Relaxed structures: amorphous Si91Sr9 oxynitride with 60% N

A learned potential made each cell by melting and quenching, and DFT then relaxed it at 0 K.

A cell of the glass, with its volume free (N36O24Si37Sr4), relaxed in r2SCAN+rVV10:
101
Lattice="10.9762 0 0 0 10.9762 0 0 0 10.9762" pbc="T T T"
N 6.389 2.045 0.098
N 8.362 10.854 0.12
N 10.551 5.875 0.506
N 10.457 9.011 0.531
N 0.139 0.412 0.624
O 8.411 7.295 0.639
Si 3.717 10.146 0.741
O 10.348 3.142 0.779
Si 6.927 6.608 0.962
N 1.965 2.639 1.148
Si 10.055 7.409 1.088
Si 0.418 1.928 1.2
O 2.233 9.776 1.288
N 6.621 4.943 1.41
Si 0.635 9.948 1.437
Si 6.466 3.164 1.499
Si 10.481 4.578 1.58
O 4.696 10.157 1.977
O 7.88 2.756 2.342
Sr 8.398 0.292 2.492
N 5.258 2.828 2.574
O 9.275 4.834 2.641
N 6.636 7.182 2.606
N 0.84 4.634 2.68
Si 1.635 3.132 2.836
N 10.676 7.31 2.767
N 0.419 1.888 2.933
Si 6.215 5.566 3.039
N 0.154 10.06 3.099
O 8.673 8.952 3.174
Si 4.265 3.749 3.418
Si 8.37 3.838 3.511
Si 0.79 6.131 3.52
O 2.286 6.709 3.46
N 4.598 5.408 3.572
Si 4.667 9.805 3.6
Si 7.186 8.401 3.707
Si 10.233 8.7 3.677
N 6.41 9.92 3.905
Si 0.43 0.573 3.999
N 2.875 2.975 3.998
O 7.166 4.75 4.102
N 4.24 8.337 4.121
Si 3.694 6.818 4.271
N 4.412 0.411 4.397
O 7.414 1.291 4.552
O 9.919 0.607 4.792
O 9.112 3.131 4.779
Si 6.076 0.346 4.864
Si 3.099 1.44 4.986
N 1.658 0.598 5.098
O 7.544 7.669 5.114
N 0.493 5.956 5.215
Si 8.8 1.648 5.382
N 10.178 8.534 5.39
N 3.472 6.234 5.903
Si 8.579 8.247 6.232
Si 1.865 5.769 6.324
Si 10.792 7.14 6.256
N 6.102 0.485 6.534
N 3.673 2.049 6.503
N 8.642 1.296 7.022
N 1.907 4.234 7.045
Sr 0.571 10.318 6.969
O 9.336 6.998 7.07
N 1.239 7.24 7.203
N 8.037 9.454 7.196
Si 4.492 6.173 7.308
Si 7.484 0.025 7.389
Si 4.785 1.098 7.399
O 6.06 6.386 7.461
Si 3.362 3.267 7.764
O 10.754 2.583 7.912
O 4.362 4.593 7.862
O 4.165 10.652 7.928
Si 0.916 3.681 8.308
Si 9.637 1.529 8.425
N 4.928 2.234 8.642
N 3.709 7.154 8.565
Si 2.017 7.766 8.658
O 2.143 9.478 8.687
Sr 6.554 4.433 8.873
N 10.186 0.039 8.993
O 6.965 0.219 8.968
O 0.188 4.865 9.135
N 2.233 2.945 9.152
Si 3.5 10.214 9.296
O 8.57 2.235 9.504
Sr 7.719 8.695 9.543
N 1.246 7.379 10.017
Si 4.592 7.512 9.956
Si 7.597 1.102 10.249
Si 4.79 1.905 10.3
Si 0.833 5.843 10.316
N 4.139 9.046 10.435
N 6.009 6.916 10.528
N 3.78 0.473 10.55
Si 9.972 10.573 10.611
Si 2.583 3.47 10.763
O 4.202 3.33 10.886
O 2.138 5.017 10.905

A cell of the glass, with its volume free (N36O24Si37Sr4), relaxed in r2SCAN+rVV10:
101
Lattice="10.8469 0 0 0 10.8469 0 0 0 10.8469" pbc="T T T"
O 2.964 4.92 0.139
O 6.72 8.178 0.087
N 1.677 7.013 0.184
Si 6.696 9.872 0.217
O 0.365 4.397 0.418
Si 3.326 6.569 0.372
N 10.394 1.752 0.549
Sr 10.043 7.86 0.459
N 8.12 10.599 0.485
Sr 3.598 2.502 0.729
O 3.311 10.817 0.681
N 8.546 3.804 0.819
Si 9.625 0.22 0.915
O 6.629 5.82 0.955
Si 10.173 3.321 1.095
Si 6.093 7.286 1.335
O 5.649 9.853 1.496
N 4.367 7.138 1.662
Si 7.48 4.726 1.79
Si 4.206 10.427 1.931
O 9.807 0.071 2.586
N 8.683 5.681 2.629
N 6.474 3.793 2.749
O 6.857 7.657 2.731
N 4.611 1.092 2.799
N 10.622 3.392 2.761
O 9.315 8.394 2.887
O 0.811 9.211 3.147
N 3.421 9.341 3.091
Si 8.283 7.199 3.338
Si 3.82 7.628 3.335
N 1.8 0.947 3.361
Si 9.713 4.653 3.57
Si 10.142 9.659 3.558
Si 0.952 2.472 3.659
N 2.631 3.259 3.662
Si 3.301 1.658 3.824
Si 2.011 10.087 3.791
N 2.628 6.39 3.882
Si 7.169 3.173 4.051
Si 5.477 0.697 4.271
O 6.093 10.067 4.33
Si 2.962 4.743 4.5
N 10.568 5.734 4.452
N 8.659 3.742 4.65
N 4.963 7.533 4.686
N 6.616 1.826 4.862
O 8.409 7.158 4.936
Si 1.227 6.342 4.951
N 4.035 0.962 5.222
O 10.186 9.924 5.168
N 0.324 2.532 5.261
N 4.404 4.796 5.416
Si 5.82 8.911 5.478
N 2.013 10.005 5.529
N 1.759 4.88 5.744
Si 9.812 6.733 5.674
N 0.46 7.659 5.669
Si 9.599 2.944 5.825
Si 4.591 6.465 5.952
Si 0.599 9.274 6.228
Si 3.435 10.583 6.309
O 7.022 8.661 6.427
O 4.563 9.441 6.375
Si 1.235 3.429 6.478
Si 6.809 1.891 6.601
N 8.527 1.974 6.715
Si 4.197 3.765 6.81
O 3.321 6.834 7.043
N 2.713 2.758 7.066
N 5.795 3.153 7.134
N 9.488 6.14 7.159
O 5.588 6.445 7.311
N 10.482 3.519 7.417
O 6.318 0.609 7.479
N 0.641 9.384 7.882
N 3.54 0.204 7.984
Si 9.46 2.074 8.134
Si 10.219 5.151 8.225
Si 4.22 6.218 8.301
Sr 7.585 7.389 8.291
N 4.104 4.556 8.368
Si 2.978 1.784 8.523
Si 5.172 0.499 8.646
N 10.316 0.798 8.663
Si 5.451 3.539 8.838
O 0.856 5.372 8.943
Si 10.309 9.905 8.944
O 9.16 8.833 9.241
N 4.621 2.043 9.272
O 8.536 2.641 9.28
O 9.15 5.144 9.483
N 1.865 1.868 9.743
Sr 2.47 9.33 9.746
O 5.76 10.306 9.743
N 6.502 4.3 9.787
O 4.123 6.994 9.751
Si 8.077 3.991 10.035
Si 0.449 1.095 10.099
Si 1.377 5.394 10.508
N 0.091 10.265 10.65

A cell of the glass, with its volume free (N36O23Si37Sr3), relaxed in r2SCAN+rVV10:
99
Lattice="10.5983 0 0 0 10.5983 0 0 0 10.5983" pbc="T T T"
O 7.974 4.348 0.007
Si 9.03 0.106 0.129
N 9.522 1.863 0.127
N 1.633 7.568 0.203
N 3.853 1.311 0.55
N 10.375 9.679 0.596
Si 2.268 1.755 0.749
Si 8.751 3.211 0.899
N 7.635 10.106 0.983
Sr 6.041 6.37 1.287
O 7.423 2.45 1.537
Si 2.5 4.691 1.481
N 1.873 3.182 1.709
O 4.078 4.836 1.751
Si 2.178 7.452 1.816
N 9.584 4.295 1.958
O 9.837 7.18 1.966
N 1.613 0.837 2.113
Si 10.25 8.809 2.11
O 3.848 7.504 2.16
N 1.586 5.883 2.369
Si 10.398 5.741 2.499
N 1.373 8.755 2.547
Si 7.452 9.732 2.629
Si 6.962 2.078 3.038
Si 1.304 2.253 2.991
N 6.319 8.4 3.03
O 3.873 9.934 3.019
Si 2.225 10.168 2.986
N 9.071 9.464 3.237
O 6.915 0.507 3.39
O 10.353 2.362 3.446
N 5.451 2.79 3.512
Si 4.466 8.471 3.467
Si 9.457 3.721 3.631
N 7.905 3.185 4.002
N 6.298 5.595 3.984
N 10.035 5.265 4.171
Sr 3.631 5.46 4.253
Si 6.784 7.188 4.313
N 2.206 2.491 4.447
O 3.061 7.917 4.418
Si 6.493 4.018 4.473
N 1.753 10.297 4.673
N 0.123 7.901 4.752
Si 9.274 8.922 4.929
Si 4.921 2.167 4.984
N 8.295 7.405 4.993
O 5.319 7.76 5.034
Si 1.662 8.595 5.019
Si 9.806 6.55 5.297
Si 2.451 1.029 5.468
N 4.147 0.845 5.599
Si 1.474 3.224 5.848
O 10.443 3.172 5.836
N 5.785 3.268 5.95
O 2.086 4.714 6.094
N 9.209 9.769 6.321
O 8.168 2.417 6.529
O 1.857 8.314 6.581
O 4.027 6.232 6.723
Si 4.894 7.665 6.701
N 1.94 1.93 6.846
N 10.249 6.368 6.982
O 6.228 0.778 7.063
Si 9.647 2.456 7.1
Si 4.716 0.13 7.156
Si 6.688 2.329 7.178
N 4.481 9.121 7.233
O 6.338 7.111 7.28
Si 2.936 5.229 7.509
Si 0.86 7.575 7.589
Si 9.547 10.058 7.909
N 10.13 1.129 8.043
Si 2.742 2.253 8.338
N 3.373 3.825 8.277
Si 9.835 5.317 8.292
O 8.13 5.555 8.341
N 1.946 6.398 8.308
N 3.896 0.966 8.436
N 9.998 3.61 8.378
N 0.244 8.852 8.6
N 6.704 2.903 8.716
Si 6.819 6.785 8.761
Si 7.264 4.334 9.16
N 8.348 10.179 9.207
Si 10.547 2.185 9.353
O 6.023 5.448 9.403
N 1.603 2.058 9.735
O 10.404 5.872 9.716
Si 1.422 6.176 9.874
Si 3.951 0.138 9.959
N 6.989 7.801 9.996
O 5.401 9.957 9.979
Si 1.064 9.086 10.121
Si 6.98 9.477 10.066
O 2.526 9.848 10.086
Sr 4.85 3.318 10.399
O 2.269 4.976 10.504

A cell of the glass, with its volume free (N36O24Si37Sr4), relaxed in r2SCAN+rVV10:
101
Lattice="11.0584 0 0 0 11.0584 0 0 0 11.0584" pbc="T T T"
N 0.615 0.206 0.127
Si 10.29 1.272 0.136
N 10.252 8.601 0.225
O 7.181 2.283 0.432
Si 2.876 4.194 0.397
Si 2.255 10.95 0.695
Si 6.661 3.731 1.04
O 1.939 9.433 1.353
Si 8.964 5.672 1.487
N 9.706 1.663 1.741
Si 10.756 3.104 1.675
Sr 3.32 6.994 1.7
O 5.316 3.217 1.844
N 2.267 4.746 1.792
Sr 6.788 0.343 1.922
Si 9.937 8.485 1.931
O 3.014 0.531 2.029
N 7.667 4.606 2.072
N 10.314 4.691 2.194
N 8.872 7.192 2.38
N 9.147 9.986 2.381
N 1.033 2.519 2.627
Si 9.92 0.364 2.78
Si 1.288 9.553 2.929
Si 2.096 3.783 3.122
N 4.854 5.606 3.134
N 0.171 8.325 3.128
Si 4.946 3.978 3.263
N 0.442 11.03 3.258
Si 3.431 0.076 3.579
N 7.139 9.135 3.719
O 3.557 3.331 3.813
Si 7.603 4.509 3.841
N 5.074 10.975 3.764
Si 1.036 1.403 3.944
Si 8.067 7.58 3.859
N 2.667 9.606 3.908
Si 10.52 4.721 3.953
Si 8.603 9.951 4.088
N 8.843 0.629 4.227
O 6.285 3.584 4.226
N 4.86 8.037 4.24
N 2.32 6.909 4.256
Si 5.65 9.523 4.327
N 9.092 3.717 4.441
N 1.12 4.293 4.422
N 7.258 6.187 4.359
Si 5.496 6.419 4.415
O 2.529 1.117 4.532
Si 3.216 8.197 4.716
N 10.688 6.173 4.852
Si 10.74 7.878 4.861
N 9.164 8.539 4.881
O 11.006 1.87 5.084
Si 9.392 2.098 5.074
Si 1.379 5.832 5.075
O 5.161 5.932 5.973
O 5.77 9.69 6.08
N 0.477 8.257 6.382
N 3.333 8.345 6.475
O 8.903 2.117 6.641
O 6.29 1.365 6.694
O 1.888 5.883 6.655
Sr 4.032 3.157 7.034
Si 1.942 7.506 7.014
Si 6.134 10.867 7.241
Si 4.707 8.835 7.289
O 7.477 5.56 7.415
Si 6.004 6.082 7.389
Si 7.753 1.501 7.561
N 5.71 7.707 8.041
N 7.7 10.878 7.971
Si 11.045 8.271 8.121
N 4.829 10.326 8.171
O 2.498 2.063 8.374
O 5.093 5.107 8.385
O 1.547 7.734 8.557
Sr 9.275 4.882 8.679
N 9.839 7.315 8.688
O 7.605 2.375 8.918
O 11.036 9.746 8.865
N 4.918 2.217 9.422
Si 3.311 1.806 9.709
Si 6.186 8.053 9.71
Si 7.865 10.44 9.697
Si 4.822 10.536 9.902
Si 6.409 1.913 10.034
Si 5.158 5.313 10.015
N 7.746 8.732 10.001
Si 9.209 7.566 10.225
N 6.407 0.157 10.333
N 9.304 0.115 10.353
O 5.983 6.659 10.444
O 5.004 8.987 10.423
Si 10.69 10.041 10.418
N 3.362 0.159 10.459
O 6.279 4.301 10.642
N 3.654 5.354 10.65
N 8.968 6.044 10.93
O 2.666 2.683 10.983
O 10.731 2.889 11.032

A cell of the glass, with its volume free (N36O25Si38Sr3), relaxed in r2SCAN+rVV10:
102
Lattice="10.7257 0 0 0 10.7257 0 0 0 10.7257" pbc="T T T"
Si 5.196 2.036 0.079
O 3.05 0.849 0.311
O 0.151 1.256 0.491
N 8.654 2.404 0.533
O 0.219 5.807 0.542
Si 2.617 2.375 0.585
Si 7.572 3.717 0.575
O 4.095 3.123 0.684
Si 4.075 10.282 0.762
O 5.69 6.168 1.014
O 8.891 10.166 1.134
N 5.394 0.812 1.222
O 5.05 8.951 1.332
Si 2.229 8.159 1.426
O 2.834 9.608 1.656
N 1.694 2.866 1.851
O 3.205 6.773 1.864
Si 0.525 1.69 2.09
Si 8.53 2.311 2.28
N 7.546 3.737 2.321
Si 4.751 6.309 2.405
O 0.944 8.225 2.442
N 7.238 8.982 2.728
Si 8.44 10.114 2.681
Si 6.032 1.024 2.802
Sr 0.95 5.034 2.828
Si 5.561 9.056 2.825
N 7.748 0.942 2.944
N 10.012 2.525 3.032
O 4.671 4.884 3.182
N 7.995 6.376 3.181
N 0.798 0.427 3.278
N 5.361 7.444 3.557
Si 0.535 9.442 3.626
O 9.591 9.418 3.592
N 5.206 10.447 3.65
Si 7.969 4.816 3.701
Si 7.373 7.705 3.786
N 5.357 2.167 3.885
O 2.982 1.323 4.086
Si 5.139 3.779 4.366
N 9.509 4.733 4.503
Si 4.416 0.901 4.56
Si 1.496 1.372 4.611
Si 10.115 3.182 4.698
N 1.134 3.105 4.892
N 6.756 4.209 4.891
N 1.054 8.877 5.106
O 3.834 3.682 5.41
Si 5.406 7.517 5.351
N 6.907 8.322 5.356
N 3.965 8.284 5.788
Si 2.285 4.09 5.924
N 9.075 2.584 5.96
N 2.228 5.797 6
O 4.289 0.439 6.088
O 1.28 0.671 6.059
Sr 10.182 6.89 6.07
Si 7.674 3.631 6.237
N 5.16 6.229 6.467
Si 1.357 9.801 6.47
Si 3.443 6.79 6.641
Si 4.211 9.678 6.751
Si 7.343 9.086 6.894
N 8.407 10.489 7.007
Si 8.564 1.474 7.209
O 7.643 4.989 7.232
N 7.139 2.415 7.399
O 1.75 3.539 7.398
O 0.169 9.478 7.526
N 8.179 7.791 7.565
N 2.695 9.62 7.626
N 5.756 9.599 7.572
Si 6.139 5.498 7.651
O 5.252 4.101 8.021
Si 9.677 10.282 8.218
O 3.381 7.203 8.287
N 9.639 1.24 8.626
Si 6.028 2.739 8.61
Si 1.269 3.834 8.902
Si 8.894 7.771 9.048
N 10.135 6.553 9.091
Si 3.02 8.672 9.059
Si 5.553 10.392 9.089
N 5.159 1.378 9.165
O 1.735 5.405 9.234
O 6.114 6.179 9.176
N 9.462 9.311 9.539
N 10.393 3.686 9.556
O 2.248 2.953 9.807
N 4.227 9.584 9.856
Sr 4.029 5.149 10.027
Si 0.909 6.64 9.964
O 6.944 10.315 9.953
Si 9.894 2.061 10.141
Si 9.754 5.186 10.157
N 6.294 3.276 10.286
N 1.953 7.927 10.385
N 7.823 7.799 10.497
Si 6.932 6.422 10.621
Si 8.159 9.472 10.611
N 8.156 5.185 10.68

A cell of the glass, with its volume free (N36O24Si37Sr4), relaxed in r2SCAN+rVV10:
101
Lattice="10.7764 0 0 0 10.7764 0 0 0 10.7764" pbc="T T T"
N 9.011 0.087 0.166
Si 6.708 3.27 0.222
N 3.989 10.749 0.328
O 4.583 6.635 0.521
O 10.398 2.625 0.811
Si 3.376 5.711 1.047
O 0.22 6.694 1.047
Si 1.216 2.73 1.085
Si 0.374 8.334 1.116
N 1.977 9.054 1.278
N 7.562 8.732 1.388
O 4.249 2.221 1.557
Sr 8.151 6.095 1.628
N 6.669 3.708 1.801
O 1.382 4.19 1.773
Si 8.713 9.889 1.756
Si 4.446 0.651 1.89
O 4.095 4.657 2.035
Si 0.955 5.687 2.083
O 1.562 1.655 2.219
O 2.428 6.413 2.243
Si 5.125 3.392 2.319
N 10.098 8.933 2.32
O 5.979 0.417 2.379
Si 2.373 9.573 2.947
O 10.617 5.555 3.237
N 3.664 10.653 3.168
N 8.421 10.711 3.217
O 6.766 6.094 3.518
Si 6.803 0.039 3.727
N 1.079 10.362 3.745
Si 1.118 1.305 3.769
N 4.957 2.933 3.928
Sr 4.393 6.302 3.99
Si 10.527 9.298 3.989
O 10.35 1.707 4.159
N 3.033 8.572 4.32
N 0.484 7.795 4.62
N 5.847 9.542 4.628
O 2.247 2.106 4.684
Si 10.589 6.238 4.714
Si 4.126 9.902 4.705
Si 9.029 0.812 4.797
N 7.24 1.303 4.844
Si 7.39 5.62 4.902
Si 3.62 3.016 5.029
Si 6.216 2.667 5.084
N 9.067 5.947 5.295
N 9.638 9.95 5.343
N 3.299 4.598 5.387
N 7.033 4.08 5.478
Si 1.908 8.127 5.578
O 0.802 5.427 5.703
N 6.99 7.023 6.036
Si 6.38 8.608 6.022
N 3.56 10.528 6.218
N 4.731 2.371 6.283
O 9.355 1.568 6.382
Si 2.265 5.237 6.515
N 2.803 6.957 6.564
N 1.226 9.209 6.742
Si 8.528 6.675 6.83
Sr 10.057 3.944 6.863
Si 10.259 9.309 6.859
O 7.196 9.656 7.035
Si 4.036 1.125 7.168
O 9.563 7.866 7.197
N 5.066 8.557 7.213
Si 2.392 10.156 7.534
Si 4.109 7.252 7.61
Sr 6.17 4.219 7.744
N 2.398 1.092 7.933
Si 9.435 1.072 7.9
N 1.819 4.483 7.917
O 8.414 5.462 7.85
Si 5.934 9.77 8.095
N 10.045 10.308 8.235
N 5.083 0.471 8.352
O 7.961 1.105 8.568
N 4.643 6.103 8.596
N 10.473 2.122 8.841
O 2.795 9.364 9.028
Si 1.391 1.608 9.224
Si 1.623 4.435 9.536
N 6.241 9.633 9.768
O 10.726 4.604 9.865
Si 5.526 6.075 10.026
Si 10.345 10.259 9.956
Si 5.311 0.338 10.052
Si 9.919 3.207 10.142
O 5.805 4.398 10.146
N 1.127 0.219 10.234
Si 7.959 1.276 10.206
N 8.256 3.054 10.249
N 6.972 6.87 10.21
N 1.938 2.853 10.278
O 10.569 8.716 10.424
O 2.453 5.449 10.529
N 6.331 1.56 10.641
Si 2.51 9.992 10.605
Si 6.93 8.424 10.711
